Relaxed surfaces of Al2IrO6 (P42/mnm)

Miller indices refer to the conventional cell with roughly a = 4.5 Å, c = 8.9 Å. A slab's termination, or an adsorbate's site, needn't be the most stable one. Unless it was free, the lattice is the bulk crystal's, which may come from another functional.

A (103) slab (40 Al, 20 Ir and 120 O atoms), relaxed in r2SCAN:
180
Lattice="8.7965 0 0 -4.3998 15.8671 0 0 0 27.5578" pbc="T T F"
O 0.73 4.782 7.344
O 5.128 4.782 7.344
O -2.929 12.707 7.345
O 1.469 12.707 7.345
O -1.453 6.189 8.112
O 2.945 6.189 8.112
O -0.746 14.122 8.114
O 3.652 14.122 8.114
O 3.121 3.324 8.154
O 7.519 3.324 8.154
O -0.922 11.256 8.154
O 3.476 11.256 8.154
Ir -0.277 4.874 8.769
Ir 4.121 4.874 8.769
Ir -1.922 12.807 8.769
Ir 2.476 12.807 8.769
Al 1.964 2.412 9.143
Al 6.362 2.412 9.143
Al 0.235 10.345 9.145
Al 4.633 10.345 9.145
O 0.807 1.06 9.237
O 5.205 1.06 9.237
Al 2.061 7.314 9.16
Al 6.459 7.314 9.16
O 1.392 8.993 9.239
O 5.79 8.993 9.239
Al 0.139 15.247 9.161
Al 4.537 15.247 9.161
O 0.707 6.358 9.632
O 5.106 6.358 9.632
O -2.905 14.293 9.63
O 1.493 14.293 9.63
O 1.008 3.753 9.748
O 5.407 3.753 9.748
O -3.209 11.687 9.749
O 1.189 11.687 9.749
O -1.305 7.628 10.55
O 3.093 7.628 10.55
O 2.941 2.35 10.637
O 7.34 2.35 10.637
O -1.087 5.014 10.554
O 3.312 5.014 10.554
O -0.742 10.283 10.638
O 3.656 10.283 10.638
O -1.116 12.944 10.555
O 3.283 12.944 10.555
O -0.891 15.557 10.552
O 3.508 15.557 10.552
Ir -0.025 1.261 11.347
Ir 4.373 1.261 11.347
Al -0.074 6.47 11.319
Al 4.324 6.47 11.319
Ir -2.176 9.194 11.348
Ir 2.223 9.194 11.348
Al -2.127 14.403 11.319
Al 2.272 14.403 11.319
Al 2.077 3.901 11.385
Al 6.475 3.901 11.385
Al 0.121 11.834 11.386
Al 4.519 11.834 11.386
O 1.349 0.123 12.007
O 5.748 0.123 12.007
O 0.85 8.055 12.008
O 5.248 8.055 12.008
O 1.241 5.4 12.079
O 5.64 5.4 12.079
O -3.443 13.334 12.077
O 0.955 13.334 12.077
O 0.824 2.799 12.171
O 5.223 2.799 12.171
O 1.376 10.733 12.171
O 5.775 10.733 12.171
O 3.049 3.955 13.023
O 7.447 3.955 13.023
O -0.884 6.627 13.006
O 3.514 6.627 13.006
O -0.849 11.887 13.025
O 3.549 11.887 13.025
O -1.316 14.56 13.006
O 3.083 14.56 13.006
O 3.541 1.337 13.067
O 7.939 1.337 13.067
O -1.342 9.269 13.068
O 3.056 9.269 13.068
Al 2.17 0.214 13.735
Al 6.569 0.214 13.735
Al 0.029 8.147 13.736
Al 4.427 8.147 13.736
Al -0.028 2.88 13.822
Al 4.37 2.88 13.822
Ir 2.199 5.513 13.779
Ir 6.598 5.513 13.779
Al -2.17 10.812 13.823
Al 2.228 10.812 13.823
Ir -0.001 13.447 13.779
Ir 4.398 13.447 13.779
O 1.343 1.758 14.49
O 5.741 1.758 14.49
O 1.35 7.071 14.535
O 5.748 7.071 14.535
O 0.858 9.689 14.491
O 5.256 9.689 14.491
O -3.55 15.006 14.533
O 0.848 15.006 14.533
O 0.885 4.399 14.552
O 5.283 4.399 14.552
O -3.084 12.333 14.552
O 1.315 12.333 14.552
O 3.022 0.293 15.387
O 7.421 0.293 15.387
O -0.824 8.227 15.387
O 3.574 8.227 15.387
O 3.549 2.971 15.55
O 7.947 2.971 15.55
O -1.241 5.626 15.479
O 3.157 5.626 15.479
O -0.956 13.559 15.48
O 3.442 13.559 15.48
O -1.349 10.903 15.551
O 3.05 10.903 15.551
Ir 2.176 1.833 16.21
Ir 6.574 1.833 16.21
Al 0.074 4.556 16.239
Al 4.473 4.556 16.239
Al 2.322 7.125 16.173
Al 6.72 7.125 16.173
Ir 0.026 9.765 16.211
Ir 4.424 9.765 16.211
Al -2.273 12.49 16.239
Al 2.126 12.49 16.239
Al -0.122 15.059 16.172
Al 4.277 15.059 16.172
O 0.743 0.743 16.92
O 5.141 0.743 16.92
O 1.457 8.676 16.921
O 5.856 8.676 16.921
O 1.306 3.398 17.008
O 5.704 3.398 17.008
O 1.087 6.012 17.003
O 5.485 6.012 17.003
O 0.89 11.336 17.005
O 5.288 11.336 17.005
O -3.284 13.949 17.002
O 1.115 13.949 17.002
O -1.008 7.274 17.81
O 3.39 7.274 17.81
O -1.19 15.206 17.809
O 3.208 15.206 17.809
O -0.707 4.668 17.926
O 3.691 4.668 17.926
O -1.494 12.6 17.928
O 2.904 12.6 17.928
O 3.007 2.033 18.318
O 7.405 2.033 18.318
O -0.806 9.966 18.321
O 3.592 9.966 18.321
Al 4.164 0.681 18.413
Al 8.562 0.681 18.413
Al 2.338 3.713 18.398
Al 6.736 3.713 18.398
Al -1.963 8.614 18.415
Al 2.435 8.614 18.415
Al -0.14 11.646 18.397
Al 4.259 11.646 18.397
Ir 0.277 6.152 18.789
Ir 4.676 6.152 18.789
Ir -2.477 14.087 18.788
Ir 1.921 14.087 18.788
O 1.454 4.837 19.446
O 5.852 4.837 19.446
O 1.278 7.702 19.404
O 5.676 7.702 19.404
O 0.745 12.771 19.444
O 5.144 12.771 19.444
O -3.477 15.637 19.404
O 0.921 15.637 19.404
O -0.729 6.244 20.214
O 3.669 6.244 20.214
O -1.47 14.186 20.213
O 2.928 14.186 20.213

A (101) slab (24 Al, 12 Ir and 72 O atoms), relaxed in r2SCAN:
108
Lattice="8.7965 0 0 -4.3988 9.8492 0 0 0 25.0965" pbc="T T F"
O 0.65 4.87 7.113
O 5.048 4.87 7.113
O -2.847 9.795 7.113
O 1.551 9.795 7.113
O 3.464 1.799 7.324
O 7.862 1.799 7.324
O -1.265 6.722 7.325
O 3.134 6.723 7.325
Al -0.053 3.295 7.663
Al 4.345 3.295 7.663
Al -2.145 8.218 7.664
Al 2.253 8.219 7.664
Ir 2.294 1.003 8.538
Ir 6.692 1.004 8.538
Ir -0.093 5.927 8.538
Ir 4.305 5.927 8.538
O 1.299 2.702 8.555
O 5.697 2.703 8.555
O 0.902 7.629 8.555
O 5.3 7.629 8.555
O -1.081 4.268 8.715
O 3.317 4.268 8.715
O -1.116 9.195 8.714
O 3.282 9.195 8.714
O 0.996 0.381 9.796
O 5.394 0.381 9.796
O 1.206 5.305 9.796
O 5.604 5.305 9.796
O 3.127 1.988 10.009
O 7.525 1.988 10.009
Al 2.146 3.615 9.967
Al 6.544 3.615 9.967
O -0.926 6.914 10.01
O 3.472 6.914 10.01
Al 0.054 8.539 9.966
Al 4.452 8.539 9.966
O 0.885 2.984 11.127
O 5.283 2.984 11.127
O -3.082 7.91 11.128
O 1.316 7.91 11.128
Al 0.015 1.331 11.221
Al 4.413 1.331 11.222
Al -2.213 6.255 11.221
Al 2.186 6.255 11.221
O -1.337 4.566 11.34
O 3.061 4.566 11.339
O -0.861 9.491 11.339
O 3.537 9.491 11.339
O 1.313 0.759 12.454
O 5.711 0.759 12.454
Ir 0.001 3.957 12.548
Ir 4.399 3.957 12.548
O 0.888 5.685 12.454
O 5.287 5.685 12.454
Ir -2.198 8.882 12.548
Ir 2.2 8.882 12.548
O -0.886 2.228 12.643
O 3.512 2.228 12.643
O -1.311 7.154 12.643
O 3.087 7.154 12.643
O 1.339 3.348 13.757
O 5.737 3.348 13.757
O -3.536 8.272 13.758
O 0.862 8.272 13.758
Al 2.215 1.659 13.876
Al 6.613 1.659 13.876
Al -0.013 6.583 13.875
Al 4.386 6.583 13.875
O 3.084 0.004 13.969
O 7.482 0.004 13.969
O -0.883 4.93 13.97
O 3.516 4.93 13.97
O 0.928 1 15.086
O 5.326 1 15.087
Al 2.254 4.299 15.129
Al 6.652 4.299 15.129
O 1.274 5.926 15.088
O 5.672 5.926 15.088
Al -0.053 9.224 15.13
Al 4.346 9.224 15.13
O 3.194 2.609 15.3
O 7.593 2.609 15.3
O -0.994 7.533 15.301
O 3.405 7.533 15.301
O 1.083 3.646 16.382
O 5.482 3.646 16.382
O -3.28 8.569 16.383
O 1.118 8.568 16.383
O 3.499 0.285 16.541
O 7.897 0.285 16.541
O -1.297 5.212 16.542
O 3.102 5.211 16.542
Ir 0.095 1.987 16.558
Ir 4.493 1.987 16.558
Ir -2.292 6.911 16.559
Ir 2.107 6.91 16.559
Al 0.055 4.619 17.434
Al 4.453 4.619 17.434
Al -2.252 9.545 17.433
Al 2.146 9.545 17.433
O 1.267 1.192 17.772
O 5.665 1.191 17.772
O 0.937 6.115 17.773
O 5.335 6.115 17.773
O -0.648 3.044 17.983
O 3.75 3.044 17.983
O -1.55 7.968 17.983
O 2.849 7.968 17.983

A (103) slab (40 Al, 20 Ir and 120 O atoms, net moment 0.1 μB), relaxed in r2SCAN:
180
Lattice="8.7965 0 0 -4.3998 15.8671 0 0 0 25.6132" pbc="T T F"
O 3.158 0.723 7.233
O 7.554 0.719 7.232
O -0.921 3.356 7.162
O 3.478 3.355 7.166
O -1.296 6.014 7.204
O 3.102 6.009 7.206
O -0.975 8.671 7.236
O 3.455 8.656 7.246
O -1.281 11.292 7.159
O 3.118 11.289 7.162
O -0.901 13.947 7.202
O 3.5 13.943 7.203
Ir -0.123 4.827 7.917
Ir 4.274 4.826 7.921
Ir -2.073 12.766 7.917
Ir 2.325 12.764 7.916
Al 2.37 2.09 8.019
Al 6.772 2.088 8.016
Al -2.072 7.514 8.049
Al 2.332 7.522 8.043
Al -0.165 10.039 8.023
Al 4.238 10.038 8.018
Al -0.128 15.459 8.039
Al 4.268 15.46 8.038
O 0.888 1.118 8.62
O 5.285 1.12 8.618
O 1.325 3.743 8.573
O 5.722 3.745 8.574
O 0.898 6.436 8.618
O 5.293 6.436 8.622
O 1.312 9.047 8.607
O 5.722 9.051 8.608
O 0.874 11.677 8.571
O 5.275 11.675 8.573
O -3.096 14.372 8.617
O 1.304 14.372 8.617
O 3.084 2.359 9.671
O 7.482 2.358 9.668
O -0.824 5.008 9.675
O 3.573 5.01 9.678
O -1.303 7.594 9.693
O 3.092 7.598 9.693
O -0.879 10.296 9.669
O 3.518 10.291 9.669
O -1.373 12.949 9.675
O 3.024 12.942 9.675
O -0.895 15.536 9.69
O 3.503 15.534 9.69
Al 2.186 3.879 10.349
Al 6.587 3.877 10.349
Al 0.074 6.532 10.339
Al 4.475 6.533 10.343
Al 0.013 11.815 10.347
Al 4.415 11.813 10.349
Al -2.274 14.467 10.339
Al 2.125 14.465 10.339
Ir 0.031 1.233 10.397
Ir 4.431 1.233 10.396
Ir -2.227 9.168 10.396
Ir 2.17 9.168 10.394
O 1.369 5.417 11.049
O 5.769 5.414 11.049
O -3.568 13.351 11.048
O 0.831 13.35 11.047
O 1.351 0.122 11.131
O 5.749 0.121 11.13
O 0.886 2.809 11.124
O 5.286 2.809 11.124
O 0.85 8.057 11.128
O 5.246 8.054 11.13
O 1.314 10.742 11.12
O 5.71 10.745 11.126
O 3.073 3.954 12.029
O 7.472 3.954 12.028
O -0.872 11.888 12.028
O 3.524 11.889 12.028
O 3.553 1.335 12.114
O 7.949 1.336 12.111
O -0.844 6.597 12.084
O 3.554 6.597 12.084
O -1.352 9.271 12.111
O 3.045 9.272 12.113
O -1.355 14.531 12.083
O 3.043 14.53 12.082
Al 2.212 0.211 12.826
Al 6.611 0.209 12.827
Al 0.011 2.879 12.792
Al 4.41 2.88 12.789
Ir 2.199 5.513 12.807
Ir 6.598 5.513 12.807
Al -0.011 8.146 12.824
Al 4.387 8.147 12.821
Al -2.212 10.817 12.786
Al 2.187 10.815 12.787
Ir -0.001 13.447 12.807
Ir 4.398 13.447 12.807
O 1.354 1.754 13.5
O 5.751 1.755 13.503
O 0.845 4.429 13.53
O 5.243 4.429 13.529
O 0.846 9.691 13.5
O 5.246 9.69 13.502
O -3.044 12.363 13.531
O 1.354 12.363 13.53
O 1.325 7.072 13.584
O 5.723 7.072 13.585
O -3.525 15.004 13.585
O 0.871 15.005 13.585
O 3.085 0.284 14.493
O 7.485 0.281 14.487
O 3.549 2.97 14.485
O 7.949 2.972 14.483
O -0.888 8.217 14.489
O 3.512 8.217 14.489
O -1.35 10.905 14.483
O 3.048 10.904 14.482
O -1.37 5.613 14.564
O 3.03 5.609 14.565
O -0.832 13.543 14.566
O 3.567 13.542 14.566
Ir 2.228 1.858 15.22
Ir 6.626 1.858 15.217
Ir -0.032 9.793 15.217
Ir 4.367 9.793 15.217
Al -0.077 4.494 15.27
Al 4.324 4.494 15.275
Al 2.213 7.148 15.264
Al 6.609 7.149 15.264
Al -2.126 12.429 15.274
Al 2.273 12.426 15.275
Al -0.014 15.079 15.266
Al 4.38 15.08 15.264
O 0.881 0.735 15.944
O 5.278 0.73 15.945
O 1.307 3.428 15.92
O 5.702 3.432 15.92
O 0.826 6.016 15.935
O 5.223 6.018 15.939
O 1.315 8.667 15.942
O 5.713 8.668 15.945
O 0.894 11.357 15.923
O 5.293 11.359 15.923
O 1.372 13.944 15.939
O -3.025 13.952 15.939
O 3.086 1.979 17.006
O 7.473 1.975 17.005
O -0.894 4.591 16.991
O 3.501 4.59 16.995
O -1.324 7.281 17.039
O 3.074 7.283 17.04
O -0.886 9.906 16.995
O 3.511 9.908 16.993
O -1.305 12.521 16.997
O 3.095 12.521 16.996
O -0.875 15.216 17.042
O 3.52 15.218 17.041
Al 0.161 0.988 17.595
Al 4.564 0.987 17.59
Al 2.067 3.504 17.571
Al 6.47 3.512 17.565
Al -2.373 8.938 17.598
Al 2.029 8.937 17.594
Al 0.127 11.434 17.574
Al 4.528 11.433 17.576
Ir 0.124 6.2 17.692
Ir 4.521 6.199 17.696
Ir -2.326 14.129 17.697
Ir 2.072 14.127 17.696
O 0.943 2.37 18.368
O 5.374 2.355 18.377
O 1.297 5.017 18.407
O 5.695 5.012 18.409
O 0.921 7.671 18.448
O 1.24 10.303 18.38
O 5.642 10.307 18.381
O 0.9 12.946 18.411
O -3.501 12.95 18.41
O 5.32 7.67 18.451
O -3.119 15.605 18.451
O 1.28 15.602 18.454

A (102) slab (32 Al, 16 Ir and 96 O atoms), relaxed in r2SCAN:
144
Lattice="8.7965 0 0 -0.001 12.4515 0 0 0 27.1018" pbc="T T F"
O 3.502 2.618 7.174
O 7.9 2.618 7.174
O 3.26 12.371 7.625
O 7.658 12.371 7.625
O 0.698 5.625 7.898
O 5.096 5.625 7.898
Al 0.015 3.944 7.972
Al 4.413 3.944 7.972
Ir 2.417 1.447 8.161
Ir 6.815 1.447 8.161
O 3.452 9.768 8.184
O 7.851 9.768 8.184
O 1.389 3.117 8.617
O 5.787 3.117 8.617
O 3.072 7.23 8.724
O 7.47 7.23 8.724
Al 4.241 11.224 8.758
Al 8.639 11.224 8.758
O 0.994 0.554 8.979
O 5.393 0.554 8.979
Al 2.32 8.883 9.215
Al 6.718 8.883 9.215
O 3.406 4.565 9.284
O 7.804 4.565 9.284
Ir 4.326 6.261 9.547
Ir 8.724 6.261 9.547
O 1.329 10.465 9.499
O 5.727 10.465 9.499
O 3.137 2.033 9.816
O 7.535 2.033 9.816
O 0.899 7.923 9.965
O 5.297 7.923 9.965
Al 2.137 3.642 10.241
Al 6.535 3.642 10.241
O 3.542 11.886 10.293
O 7.94 11.886 10.293
O 1.263 5.306 10.566
O 5.661 5.306 10.566
Al 0.031 1.023 10.749
Al 4.43 1.023 10.749
O 3.096 9.241 10.822
O 7.494 9.241 10.822
O 0.854 2.67 11.117
O 5.252 2.67 11.117
Ir 2.18 10.91 11.247
Ir 6.578 10.91 11.247
O 3.542 6.706 11.292
O 7.94 6.706 11.292
O 1.335 0.147 11.673
O 5.733 0.147 11.673
Al 0.033 8.296 11.69
Al 4.431 8.296 11.69
O 3.035 4.073 11.853
O 7.433 4.073 11.853
Al 2.188 5.738 12.222
Al 6.586 5.738 12.222
O 0.845 9.953 12.16
O 5.243 9.953 12.16
O 3.52 1.455 12.346
O 7.918 1.455 12.346
O 1.339 7.358 12.606
O 5.737 7.358 12.606
Ir 4.392 3.136 12.802
Ir 8.79 3.136 12.802
O 3.054 11.352 12.909
O 7.453 11.352 12.909
O 0.857 4.82 13.227
O 5.255 4.82 13.227
Al 2.195 0.546 13.295
Al 6.593 0.546 13.295
O 3.534 8.728 13.378
O 7.933 8.728 13.378
O 1.338 2.207 13.723
O 5.736 2.207 13.723
Al 4.393 10.388 13.804
Al 8.791 10.388 13.804
O 3.055 6.114 13.875
O 7.454 6.114 13.875
O 0.855 12.035 14.193
O 5.254 12.035 14.193
Ir 2.19 7.798 14.299
Ir 6.588 7.798 14.299
O 3.538 3.576 14.494
O 7.936 3.576 14.494
O 1.317 9.48 14.757
O 5.716 9.48 14.757
O 3.047 0.981 14.941
O 7.445 0.981 14.941
Al 4.387 5.194 14.88
Al 8.785 5.194 14.88
O 0.834 6.861 15.249
O 5.232 6.861 15.249
Al 2.233 2.641 15.412
Al 6.632 2.641 15.412
O 3.529 10.791 15.428
O 7.927 10.791 15.428
O 1.341 4.228 15.81
O 5.74 4.228 15.81
Ir 4.378 0.024 15.855
Ir 8.776 0.024 15.855
O 3.051 8.266 15.982
O 7.45 8.266 15.982
O 0.897 1.69 16.276
O 5.296 1.69 16.276
Al 2.228 9.909 16.356
Al 6.626 9.909 16.356
O 3.459 5.628 16.534
O 7.858 5.628 16.534
O 1.337 11.501 16.805
O 5.735 11.501 16.805
Al 4.332 7.291 16.859
Al 8.73 7.291 16.859
O 3.099 3.008 17.134
O 7.497 3.008 17.134
O 0.929 8.903 17.285
O 5.327 8.903 17.285
O 3.525 0.469 17.598
O 7.923 0.469 17.598
Ir 2.125 4.673 17.555
Ir 6.523 4.673 17.555
O 1.203 6.369 17.818
O 5.601 6.369 17.818
Al 0.123 2.05 17.884
Al 4.521 2.05 17.884
O 3.18 10.387 18.119
O 7.578 10.387 18.119
Al 2.047 12.142 18.348
Al 6.445 12.142 18.348
O 0.872 3.699 18.376
O 5.27 3.699 18.376
O 3.58 7.815 18.48
O 7.979 7.815 18.48
O 1.249 1.148 18.912
O 5.648 1.148 18.912
Ir 0.207 9.483 18.941
Ir 4.606 9.483 18.941
Al 2.207 6.99 19.131
Al 6.605 6.99 19.131
O 2.893 5.309 19.204
O 7.292 5.309 19.204
O 1.051 11.011 19.481
O 5.449 11.011 19.481
O 1.298 8.314 19.929
O 5.697 8.314 19.929

A (102) slab (32 Al, 16 Ir and 96 O atoms), relaxed in r2SCAN:
144
Lattice="8.7965 0 0 -0.001 12.4515 0 0 0 28.5721" pbc="T T F"
O 1.377 10.462 7.37
O 5.775 10.462 7.37
O 3.552 12.021 7.819
O 7.95 12.021 7.819
O 3.418 9.238 8.442
O 7.817 9.238 8.442
O 0.62 2.583 8.625
O 5.019 2.583 8.625
Al 4.394 0.883 8.66
Al 8.792 0.883 8.66
Ir 2.391 10.87 8.732
Ir 6.789 10.87 8.732
O 1.376 0.036 9.28
O 5.774 0.036 9.28
O 3.048 4.265 9.414
O 7.446 4.265 9.414
Al 0.195 8.532 9.578
Al 4.593 8.532 9.578
O 3.329 1.469 9.947
O 7.727 1.469 9.947
O 1.386 7.241 9.922
O 5.785 7.241 9.922
O 1.128 9.969 9.926
O 5.527 9.969 9.926
Al 2.122 5.593 10.162
Al 6.521 5.593 10.162
Ir 4.249 3.132 10.302
Ir 8.647 3.132 10.302
O 3.208 11.369 10.45
O 7.606 11.369 10.45
Al 2.161 0.476 10.936
Al 6.559 0.476 10.936
O 0.798 4.76 10.853
O 5.197 4.76 10.853
O 3.618 8.775 11.052
O 8.016 8.775 11.052
O 1.177 2.158 11.289
O 5.575 2.158 11.289
O 3.127 6.175 11.476
O 7.525 6.175 11.476
Al 0.057 10.434 11.49
Al 4.456 10.434 11.49
O 0.889 12.029 11.879
O 5.287 12.029 11.879
O 3.418 3.593 12.015
O 7.817 3.593 12.015
Ir 2.201 7.839 11.961
Ir 6.599 7.839 11.961
Al 4.353 5.177 12.462
Al 8.751 5.177 12.462
O 1.333 9.499 12.467
O 5.731 9.499 12.467
O 3.028 0.98 12.551
O 7.426 0.98 12.551
O 0.846 6.841 12.845
O 5.244 6.841 12.845
Al 2.121 2.614 12.95
Al 6.52 2.614 12.95
O 3.506 10.816 13.087
O 7.904 10.816 13.087
O 1.257 4.221 13.381
O 5.655 4.221 13.381
Ir 4.36 0.045 13.532
Ir 8.758 0.045 13.532
O 3.037 8.25 13.628
O 7.435 8.25 13.628
O 0.833 1.709 13.978
O 5.232 1.709 13.978
O 3.49 5.626 14.082
O 7.888 5.626 14.082
Al 2.193 9.906 14.063
Al 6.591 9.906 14.063
Al 4.392 7.264 14.506
Al 8.79 7.264 14.506
O 1.291 11.544 14.488
O 5.69 11.544 14.488
O 3.032 3.01 14.594
O 7.43 3.01 14.594
O 0.839 8.918 14.943
O 5.237 8.918 14.943
Ir 2.16 4.672 15.038
Ir 6.558 4.672 15.038
O 3.457 0.497 15.191
O 7.855 0.497 15.191
O 1.305 6.353 15.484
O 5.703 6.353 15.484
Al 4.321 2.103 15.62
Al 8.719 2.103 15.62
O 3.045 10.326 15.726
O 7.443 10.326 15.726
O 0.83 3.737 16.021
O 5.228 3.737 16.021
O 3.531 7.67 16.103
O 7.93 7.67 16.103
Al 2.154 11.992 16.107
Al 6.553 11.992 16.107
O 1.223 1.127 16.559
O 5.622 1.127 16.559
Ir 0.002 9.33 16.609
Ir 4.4 9.33 16.609
O 3.09 5.141 16.689
O 7.489 5.141 16.689
Al 2.257 6.734 17.081
Al 6.655 6.734 17.081
O 0.924 10.996 17.092
O 5.323 10.996 17.092
O 3.376 2.56 17.278
O 7.774 2.56 17.278
O 1.418 8.394 17.518
O 5.816 8.394 17.518
Al 4.36 4.242 17.635
Al 8.758 4.242 17.635
O 2.995 12.406 17.718
O 7.394 12.406 17.718
O 1.012 5.798 18.122
O 5.41 5.798 18.122
Ir 2.053 1.586 18.269
Ir 6.451 1.586 18.269
Al 4.32 11.574 18.409
Al 8.718 11.574 18.409
O 1.123 3.246 18.627
O 5.521 3.246 18.627
O 3.327 7.201 18.645
O 7.725 7.201 18.645
O 3.586 9.926 18.65
O 7.984 9.926 18.65
Al 2.392 8.638 18.994
Al 6.791 8.638 18.994
O 0.851 0.446 19.153
O 5.25 0.446 19.153
O 3.572 4.683 19.288
O 7.97 4.683 19.288
Ir 0.19 6.301 19.838
Ir 4.588 6.301 19.838
O 2.816 2.138 19.942
O 7.214 2.138 19.942
Al 2.188 3.843 19.907
Al 6.586 3.843 19.907
O 1.217 7.932 20.128
O 5.616 7.932 20.128
O 1.351 5.151 20.756
O 5.749 5.151 20.756
O 3.573 6.701 21.204
O 7.971 6.701 21.204
